Relaxed structures from a DFT study of O on N's site next to a vacancy of N in Si2N2O (Cmc21)

They can include metastable forms and reference structures, such as a clean host or a free molecule. Learned potentials proposed many of the starting structures, and made any amorphous part.

A periodic cell (N62O33Si64, charge -2), relaxed in DD-r2SCAN (31.1% exact exchange):
159
Lattice="-4.4162 -8.2106 -9.6588 4.4162 8.2106 -9.6588 13.2486 2.7369 0" pbc="T T T"
N 1.937 -0.667 -17.653
N 6.344 2.069 -17.674
N 11.346 2 -17.586
O 8.831 1.121 -17.151
O 13.248 3.871 -17.134
Si 1.561 0.832 -16.896
Si 7.258 0.83 -16.923
Si 10.387 0.786 -16.872
Si 11.68 3.542 -16.93
N 6.909 0.717 -15.263
N 6.353 3.433 -15.254
N 11.311 3.417 -15.254
N 2.433 -2.048 -15.245
N 1.935 0.704 -15.229
N 10.762 0.675 -15.207
N 2.483 3.463 -15.214
O -0.011 -1.113 -14.735
O 8.848 -1.116 -14.737
O 4.411 1.632 -14.719
O 8.85 4.319 -14.726
Si 1.55 -0.803 -14.486
Si 7.271 -0.805 -14.525
Si 10.4 -0.826 -14.464
Si 5.984 1.929 -14.501
Si 11.677 1.925 -14.492
Si 2.846 1.952 -14.475
Si 7.289 4.65 -14.496
Si 10.412 4.656 -14.51
N 6.916 -0.607 -12.873
N 2.445 -3.392 -12.826
N 1.897 -0.665 -12.819
N 10.768 -0.672 -12.798
N 2.477 2.076 -12.807
N 6.364 2.087 -12.842
N 11.327 2.071 -12.822
N 6.897 4.796 -12.835
N 10.768 4.808 -12.843
N 15.233 7.58 -12.766
O -0.026 -4.439 -12.327
Si 5.966 -1.941 -12.303
O 8.851 1.188 -12.295
O 4.417 3.868 -12.263
O 13.246 3.908 -12.291
O 8.811 6.617 -12.346
O 4.375 -1.491 -12.247
Si -1.604 -4.683 -12.058
Si 1.562 -4.66 -12.087
Si 2.84 -1.892 -12.066
Si 1.56 0.835 -12.061
Si 7.282 0.847 -12.097
Si 10.406 0.839 -12.059
Si 5.984 3.565 -12.074
Si 11.682 3.576 -12.074
Si 7.248 6.304 -12.089
Si 10.375 6.308 -12.098
Si 2.846 3.573 -12.032
N 6.411 -2.139 -10.579
N 6.9 -4.945 -10.418
N -1.944 -4.793 -10.39
N 1.922 -4.805 -10.42
N 2.443 -2.076 -10.41
N 1.942 0.662 -10.4
N 6.893 0.666 -10.442
N 10.777 0.696 -10.396
N 2.462 3.377 -10.37
N 6.364 3.408 -10.415
N 11.298 3.431 -10.418
N 6.893 6.157 -10.419
N 10.722 6.164 -10.436
N 11.3 8.874 -10.416
N 15.099 8.777 -10.21
O -0.03 -6.631 -9.901
O 4.428 -3.862 -9.943
O -0.015 -1.113 -9.871
O 8.842 -1.122 -9.919
O 4.427 1.589 -9.9
O 8.823 4.334 -9.896
Si 6.043 -3.64 -9.798
Si 7.25 -0.882 -9.76
O 4.399 6.949 -9.847
O 13.196 6.954 -9.83
Si -1.601 -6.311 -9.66
Si 1.541 -6.307 -9.673
Si 2.874 -3.573 -9.682
Si 5.993 1.899 -9.676
Si 7.263 4.657 -9.663
Si 10.385 4.668 -9.663
Si 1.555 -0.836 -9.647
Si 10.394 -0.802 -9.642
Si 2.866 1.885 -9.638
Si 11.67 1.946 -9.631
Si 14.752 7.282 -9.552
Si 5.941 7.369 -9.649
Si 11.646 7.371 -9.649
Si 16.073 10.053 -9.605
N 6.371 -3.447 -8.078
N 6.893 -0.703 -8.073
N -1.947 -6.135 -7.986
N 2.497 -3.424 -8.012
N 1.953 -0.691 -7.992
N 10.776 -0.645 -7.981
N 2.515 2.027 -7.97
N 6.361 2.052 -8.013
N 11.289 2.113 -7.98
N 6.879 4.803 -8.003
N 10.781 4.836 -8.027
N 11.26 7.554 -8.003
N 15.134 7.45 -7.894
O -0.002 -4.334 -7.486
O 4.443 -1.623 -7.517
O 8.831 1.117 -7.477
O 4.421 3.854 -7.454
O 13.264 3.881 -7.526
O 8.818 6.603 -7.474
Si 1.564 -4.642 -7.26
Si 6.01 -1.956 -7.312
Si 2.885 -1.928 -7.261
Si 7.268 0.79 -7.287
Si -1.571 -4.625 -7.228
Si 1.561 0.807 -7.239
Si 10.408 0.866 -7.204
Si 2.866 3.518 -7.191
Si 5.994 3.55 -7.244
Si 11.682 3.628 -7.21
Si 7.26 6.3 -7.236
Si 10.387 6.292 -7.206
N 2.558 -2.058 -5.589
N 6.395 -2.075 -5.632
N 1.97 0.676 -5.586
N 6.869 0.657 -5.623
N 10.801 0.758 -5.552
N 6.379 3.409 -5.584
N 11.354 3.55 -5.573
N 10.795 6.174 -5.584
N 2.506 3.403 -5.526
O 0.084 -1.151 -5.346
O 8.839 4.481 -5.072
O 8.866 -1.075 -5.025
O 4.418 1.605 -4.972
Si 1.583 -0.838 -4.88
Si 7.284 -0.823 -4.852
Si 10.437 -0.723 -4.779
Si 2.84 1.898 -4.78
Si 6 1.908 -4.832
Si 11.823 2.045 -4.829
Si 7.286 4.674 -4.827
Si 10.397 4.693 -4.526
N 1.895 -0.703 -3.195
N 6.873 -0.673 -3.194
N 6.407 2.062 -3.178
O 10.315 3.61 -3.229
N 2.345 2.04 -3.142
O 8.86 1.056 -2.601
Si 11.566 2.789 -2.603
O 13.073 3.606 -2.634
Si 1.407 0.772 -2.417
Si 7.293 0.811 -2.415
Si 10.432 0.836 -2.22
N 1.862 0.67 -0.749

A periodic cell (N62O33Si64), relaxed in r2SCAN:
159
Lattice="-4.4423 -8.2515 -9.7119 4.4423 8.2515 -9.7119 13.327 2.7505 0" pbc="T T T"
N 1.964 -0.68 -17.76
N 6.327 2.04 -17.745
N 11.375 2.12 -17.748
O 8.853 1.234 -17.234
O 13.341 3.917 -17.233
Si 1.583 0.824 -16.992
Si 7.296 0.836 -16.985
Si 10.422 0.911 -16.984
Si 11.766 3.614 -16.985
N 2.524 -2.083 -15.332
N 1.946 0.666 -15.315
N 6.941 0.685 -15.307
N 10.804 0.725 -15.321
N 2.497 3.406 -15.296
N 6.364 3.421 -15.322
N 11.389 3.454 -15.312
O -0.007 -1.162 -14.819
O 8.9 -1.153 -14.827
O 4.432 1.573 -14.778
O 8.866 4.334 -14.781
Si 1.573 -0.859 -14.587
Si 7.333 -0.82 -14.555
Si 10.473 -0.816 -14.611
Si 6.002 1.917 -14.551
Si 11.753 1.938 -14.562
Si 7.286 4.664 -14.566
Si 10.439 4.676 -14.554
Si 2.862 1.899 -14.526
N 2.528 -3.469 -12.893
N 6.412 -3.436 -12.89
N 1.937 -0.738 -12.913
N 6.946 -0.676 -12.88
N 10.824 -0.672 -12.925
N 6.358 2.079 -12.876
N 11.365 2.067 -12.89
N 6.877 4.82 -12.896
N 10.825 4.814 -12.882
N 2.487 2.004 -12.834
N 15.25 7.508 -12.825
O -0.004 -4.342 -12.382
O 4.45 -1.607 -12.409
O 8.852 1.162 -12.353
O 13.317 3.88 -12.379
O 8.877 6.63 -12.401
O 4.377 3.852 -12.258
Si -1.585 -4.671 -12.175
Si 2.887 -1.96 -12.157
Si 7.296 6.334 -12.169
Si 1.566 -4.691 -12.143
Si 6.021 -1.928 -12.141
Si 1.543 0.748 -12.146
Si 7.276 0.842 -12.112
Si 10.428 0.823 -12.147
Si 5.967 3.578 -12.104
Si 11.742 3.567 -12.128
Si 10.449 6.323 -12.13
Si 2.81 3.486 -11.999
O 1.82 0.468 -10.555
N -1.988 -4.825 -10.498
N 1.94 -4.845 -10.471
N 6.976 -4.804 -10.467
N 2.516 -2.13 -10.491
N 6.359 -2.061 -10.46
N 10.781 0.673 -10.468
N 6.94 6.183 -10.488
N 10.822 6.18 -10.454
N 11.36 8.927 -10.463
N 15.277 8.951 -10.461
N 6.842 0.699 -10.445
N 6.34 3.435 -10.423
N 11.398 3.42 -10.449
N 2.402 3.357 -10.309
O -0.025 -6.647 -9.989
O 4.465 -3.953 -9.961
O -0.049 -1.265 -9.992
O 8.897 4.325 -10.045
O 8.837 -1.128 -9.949
O 4.448 7.091 -9.938
O 13.313 7.144 -9.947
Si 1.521 -0.955 -9.764
Si -1.595 -6.325 -9.731
Si 1.543 -6.344 -9.714
Si 2.894 -3.634 -9.721
Si 6.028 -3.579 -9.709
Si 7.264 -0.807 -9.697
Si 10.419 -0.837 -9.714
Si 11.729 1.891 -9.71
Si 7.339 4.671 -9.732
Si 10.454 4.664 -9.713
Si 6.023 7.426 -9.724
Si 11.742 7.429 -9.702
Si 14.875 7.467 -9.676
Si 16.207 10.189 -9.703
O 4.334 1.593 -9.627
Si 5.941 1.938 -9.631
Si 2.946 2.255 -9
N 1.883 -0.796 -8.103
N -1.942 -6.185 -8.047
N 2.521 -3.494 -8.048
N 6.396 -3.403 -8.035
N 10.803 -0.7 -8.033
N 6.909 -0.646 -8.023
N 11.387 2.047 -8.03
N 6.383 2.128 -7.977
N 7.109 4.83 -8.042
N 10.804 4.81 -8.032
N 11.417 7.566 -8.023
N 15.277 7.676 -8.022
O 4.424 -1.598 -7.553
O 13.335 3.916 -7.628
O -0.017 -4.328 -7.519
Si 1.602 0.801 -7.502
O 8.886 1.162 -7.505
O 8.93 6.746 -7.499
Si -1.585 -4.683 -7.269
Si 1.549 -4.693 -7.284
Si 2.861 -1.971 -7.316
Si 5.996 -1.904 -7.275
Si 10.455 0.81 -7.261
Si 7.31 0.853 -7.256
Si 11.771 3.572 -7.302
Si 3.11 3.834 -7.33
O 4.652 4.357 -7.307
Si 10.482 6.334 -7.271
Si 7.37 6.356 -7.289
Si 6.13 3.673 -7.234
N 2.009 0.699 -5.777
N 2.548 3.484 -5.7
N 2.499 -2.086 -5.641
N 6.362 -2.062 -5.599
N 6.957 0.671 -5.588
N 10.846 0.653 -5.583
N 6.491 3.414 -5.584
N 11.421 3.428 -5.62
N 10.868 6.182 -5.604
O 4.468 1.646 -5.166
O 8.889 -1.175 -5.081
O 0.029 -1.122 -5.137
O 8.937 4.362 -5.099
Si 2.883 1.958 -4.961
Si 1.608 -0.789 -4.941
Si 6.038 1.924 -4.855
Si 11.782 1.914 -4.86
Si 10.506 4.673 -4.856
Si 10.463 -0.859 -4.807
Si 7.317 -0.84 -4.841
Si 7.37 4.67 -4.843
N 1.978 -0.656 -3.255
N 2.492 2.086 -3.268
N 6.944 -0.695 -3.168
N 6.366 2.046 -3.174
N 11.402 2.048 -3.184
O 8.886 1.15 -2.666
O 13.341 3.895 -2.71
Si 1.592 0.837 -2.48
Si 7.312 0.819 -2.42
Si 10.461 0.81 -2.421
Si 11.777 3.566 -2.432
N 1.943 0.679 -0.793

A periodic cell (N62O33Si64, charge -1, net moment 1 μB), relaxed in r2SCAN:
159
Lattice="-4.4423 -8.2515 -9.7119 4.4423 8.2515 -9.7119 13.327 2.7505 0" pbc="T T T"
N 1.973 -0.682 -17.761
N 6.324 2.036 -17.744
N 11.374 2.131 -17.749
O 8.853 1.251 -17.22
O 13.348 3.919 -17.239
Si 1.59 0.824 -16.999
Si 7.301 0.836 -16.985
Si 10.428 0.909 -16.989
Si 11.772 3.617 -16.987
N 2.531 -2.085 -15.337
N 1.951 0.668 -15.325
N 6.932 0.681 -15.31
N 10.802 0.727 -15.318
N 2.49 3.415 -15.311
N 6.372 3.418 -15.322
N 11.402 3.459 -15.312
O -0.002 -1.159 -14.822
O 8.893 -1.14 -14.817
O 4.431 1.583 -14.796
O 8.877 4.327 -14.791
Si 1.579 -0.857 -14.596
Si 7.327 -0.82 -14.553
Si 10.473 -0.818 -14.612
Si 6.001 1.917 -14.554
Si 11.756 1.936 -14.566
Si 7.298 4.66 -14.565
Si 10.447 4.677 -14.556
Si 2.861 1.91 -14.538
N 2.524 -3.467 -12.897
N 6.41 -3.433 -12.891
N 1.946 -0.731 -12.928
N 6.941 -0.675 -12.879
N 10.823 -0.672 -12.922
N 2.488 2.021 -12.856
N 6.363 2.073 -12.883
N 11.366 2.068 -12.893
N 6.915 4.806 -12.889
N 10.829 4.816 -12.882
N 15.26 7.538 -12.864
O -0.005 -4.34 -12.37
O 4.446 -1.609 -12.406
O 4.403 3.866 -12.367
O 13.323 3.879 -12.39
O 8.884 6.636 -12.387
O 8.85 1.159 -12.338
Si -1.588 -4.677 -12.175
Si 2.88 -1.957 -12.157
Si 1.557 0.759 -12.159
Si 7.304 6.323 -12.154
Si 1.566 -4.689 -12.141
Si 6.018 -1.928 -12.14
Si 7.27 0.841 -12.106
Si 10.43 0.824 -12.146
Si 5.974 3.576 -12.118
Si 11.75 3.568 -12.131
Si 10.456 6.323 -12.126
Si 2.835 3.524 -12.041
O 1.835 0.45 -10.584
N -1.994 -4.823 -10.496
N 1.947 -4.847 -10.47
N 6.982 -4.796 -10.465
N 2.511 -2.132 -10.491
N 6.359 -2.058 -10.459
N 10.789 0.678 -10.469
N 11.402 3.42 -10.455
N 6.946 6.172 -10.475
N 10.831 6.177 -10.451
N 11.363 8.922 -10.462
N 15.26 8.971 -10.463
N 6.817 0.703 -10.445
N 2.474 3.43 -10.386
N 6.324 3.432 -10.433
O -0.024 -6.642 -9.993
O 4.468 -3.949 -9.957
O -0.04 -1.257 -9.995
O 8.831 -1.109 -9.954
O 8.9 4.32 -10.013
O 13.329 7.143 -9.957
O 4.447 7.092 -9.934
Si -1.595 -6.324 -9.735
Si 1.547 -6.347 -9.715
Si 2.894 -3.63 -9.718
Si 6.031 -3.576 -9.707
Si 1.531 -0.942 -9.75
Si 7.254 -0.796 -9.698
Si 10.417 -0.829 -9.718
Si 11.741 1.896 -9.71
Si 7.33 4.653 -9.723
Si 10.465 4.66 -9.704
Si 6.024 7.419 -9.723
Si 11.764 7.423 -9.702
Si 14.907 7.452 -9.689
Si 16.202 10.19 -9.704
O 4.287 1.609 -9.65
Si 5.88 1.937 -9.634
Si 2.85 2.228 -8.979
N -1.939 -6.181 -8.051
N 1.886 -0.809 -8.092
N 2.527 -3.5 -8.044
N 6.406 -3.397 -8.035
N 10.8 -0.691 -8.039
N 6.906 -0.643 -8.022
N 6.362 2.127 -7.986
N 11.399 2.057 -8.032
N 7.08 4.819 -8.038
N 10.848 4.807 -8.031
N 11.425 7.566 -8.023
N 15.278 7.691 -8.026
O 13.397 3.891 -7.569
O -0.014 -4.327 -7.522
O 4.425 -1.616 -7.542
Si 1.718 0.825 -7.471
O 8.876 1.172 -7.526
O 8.937 6.71 -7.516
Si -1.585 -4.674 -7.278
Si 1.553 -4.695 -7.284
Si 2.856 -1.971 -7.307
Si 5.996 -1.901 -7.274
Si 10.449 0.829 -7.276
Si 7.298 0.865 -7.266
Si 11.836 3.575 -7.294
Si 3.062 3.76 -7.35
O 4.607 4.334 -7.316
Si 7.371 6.342 -7.295
Si 10.498 6.324 -7.276
Si 6.081 3.665 -7.236
N 1.959 0.669 -5.689
N 2.521 3.468 -5.688
N 2.497 -2.094 -5.629
N 6.364 -2.059 -5.598
N 6.956 0.679 -5.592
N 10.824 0.67 -5.6
N 6.47 3.415 -5.585
N 11.435 3.428 -5.615
N 10.863 6.18 -5.603
O 0.01 -1.19 -5.105
O 8.884 -1.174 -5.095
O 4.46 1.627 -5.119
O 8.935 4.351 -5.098
Si 2.867 1.935 -4.96
Si 1.584 -0.814 -4.907
Si 6.025 1.923 -4.851
Si 11.775 1.91 -4.858
Si 10.508 4.666 -4.859
Si 7.315 -0.832 -4.846
Si 10.457 -0.842 -4.829
Si 7.365 4.664 -4.848
N 2.494 2.078 -3.252
N 1.96 -0.685 -3.218
N 6.945 -0.692 -3.171
N 6.371 2.05 -3.171
N 11.387 2.061 -3.186
O 8.882 1.153 -2.674
O 13.341 3.894 -2.703
Si 1.592 0.828 -2.476
Si 7.312 0.82 -2.419
Si 10.459 0.816 -2.423
Si 11.775 3.57 -2.432
N 1.944 0.674 -0.786

A periodic cell (N62O33Si64, charge -2), relaxed in r2SCAN:
159
Lattice="-4.4423 -8.2515 -9.7119 4.4423 8.2515 -9.7119 13.327 2.7505 0" pbc="T T T"
N 6.374 2.078 -17.768
N 1.94 -0.673 -17.746
N 11.422 2.007 -17.68
O 8.885 1.145 -17.253
O 13.326 3.908 -17.236
Si 1.569 0.837 -16.988
Si 7.304 0.836 -17.016
Si 10.447 0.792 -16.964
Si 11.751 3.561 -17.021
N 2.456 -2.056 -15.325
N 1.938 0.709 -15.31
N 6.958 0.723 -15.344
N 10.817 0.68 -15.287
N 11.386 3.436 -15.334
N 2.506 3.482 -15.295
N 6.382 3.452 -15.335
O -0.011 -1.138 -14.825
O 8.901 -1.141 -14.827
O 4.437 1.621 -14.809
O 8.901 4.323 -14.817
Si 1.556 -0.809 -14.564
Si 7.316 -0.81 -14.605
Si 6.018 1.937 -14.58
Si 11.748 1.932 -14.57
Si 2.865 1.96 -14.554
Si 7.333 4.671 -14.575
Si 10.471 4.677 -14.589
Si 10.459 -0.832 -14.542
N 2.468 -3.41 -12.894
N 1.899 -0.67 -12.886
N 10.823 -0.677 -12.866
N 6.965 -0.615 -12.941
N 2.499 2.085 -12.874
N 6.394 2.094 -12.91
N 11.402 2.079 -12.889
N 6.947 4.817 -12.902
N 10.823 4.829 -12.91
N 15.316 7.617 -12.833
O -0.027 -4.443 -12.403
Si 5.998 -1.952 -12.37
O 8.903 1.211 -12.371
O 13.324 3.946 -12.367
O 8.863 6.667 -12.421
O 4.4 -1.478 -12.322
O 4.444 3.905 -12.339
Si 1.57 -4.681 -12.152
Si 7.327 0.851 -12.163
Si 7.294 6.336 -12.153
Si 10.434 6.34 -12.163
Si -1.612 -4.704 -12.122
Si 2.858 -1.899 -12.131
Si 1.566 0.841 -12.126
Si 10.466 0.845 -12.123
Si 2.866 3.593 -12.097
Si 6.018 3.584 -12.14
Si 11.753 3.596 -12.139
N 6.441 -2.149 -10.633
N 6.951 -4.967 -10.472
N 1.926 -4.827 -10.475
N 2.465 -2.084 -10.464
N 1.945 0.668 -10.454
N 6.94 0.669 -10.496
N 6.394 3.426 -10.469
N 11.373 3.45 -10.472
N 6.941 6.189 -10.473
N 10.779 6.196 -10.49
N 11.375 8.921 -10.471
N -1.948 -4.815 -10.443
N 10.833 0.701 -10.45
N 2.485 3.397 -10.424
N 15.181 8.824 -10.265
O -0.03 -6.681 -9.964
O 4.454 -3.899 -10.006
O 8.895 -1.145 -9.981
O 4.453 1.579 -9.963
O 8.875 4.338 -9.96
O -0.016 -1.137 -9.934
O 4.426 6.965 -9.909
O 13.275 6.973 -9.896
Si 6.078 -3.66 -9.85
Si 7.294 -0.889 -9.811
Si -1.608 -6.344 -9.712
Si 1.549 -6.339 -9.726
Si 2.893 -3.592 -9.734
Si 1.563 -0.841 -9.699
Si 10.454 -0.808 -9.693
Si 2.885 1.893 -9.69
Si 6.027 1.906 -9.728
Si 11.741 1.954 -9.682
Si 7.308 4.677 -9.715
Si 10.444 4.69 -9.715
Si 5.974 7.404 -9.701
Si 11.718 7.407 -9.703
Si 16.171 10.102 -9.657
Si 14.839 7.318 -9.605
N 6.4 -3.467 -8.118
N 2.52 -3.443 -8.053
N 6.941 -0.709 -8.113
N 6.39 2.06 -8.053
N 10.836 4.858 -8.068
N -1.951 -6.167 -8.027
N 1.957 -0.696 -8.033
N 10.832 -0.65 -8.021
N 2.538 2.035 -8.011
N 11.363 2.121 -8.021
N 6.928 4.824 -8.044
N 11.337 7.59 -8.046
N 15.216 7.485 -7.935
O 4.469 -1.612 -7.567
O 13.342 3.917 -7.575
O -0.002 -4.338 -7.536
O 8.883 1.141 -7.527
O 4.447 3.891 -7.504
O 8.87 6.655 -7.524
Si 6.043 -1.964 -7.351
Si 1.572 -4.663 -7.299
Si -1.578 -4.647 -7.267
Si 2.903 -1.935 -7.299
Si 1.568 0.813 -7.277
Si 7.313 0.796 -7.325
Si 6.027 3.569 -7.283
Si 7.305 6.333 -7.275
Si 10.468 0.872 -7.242
Si 2.884 3.538 -7.23
Si 11.752 3.648 -7.248
Si 10.448 6.326 -7.246
N 6.424 -2.084 -5.659
N 6.918 0.662 -5.65
N 2.579 -2.066 -5.616
N 1.972 0.681 -5.613
N 10.857 0.765 -5.577
N 2.527 3.422 -5.554
N 6.409 3.428 -5.612
N 11.426 3.569 -5.602
N 10.851 6.209 -5.612
O 0.082 -1.175 -5.376
O 8.919 -1.098 -5.061
O 8.892 4.486 -5.11
O 4.444 1.595 -5.009
Si 1.59 -0.844 -4.903
Si 7.328 -0.829 -4.877
Si 6.033 1.916 -4.858
Si 7.331 4.695 -4.852
Si 10.497 -0.728 -4.804
Si 2.858 1.906 -4.806
Si 11.894 2.055 -4.849
Si 10.457 4.717 -4.551
N 1.9 -0.709 -3.208
N 6.92 -0.679 -3.208
N 2.367 2.049 -3.156
N 6.436 2.071 -3.193
O 10.371 3.628 -3.24
O 13.15 3.644 -2.657
O 8.912 1.077 -2.625
Si 11.639 2.802 -2.617
Si 1.415 0.778 -2.43
Si 7.337 0.816 -2.428
Si 10.493 0.846 -2.233
N 1.867 0.674 -0.75
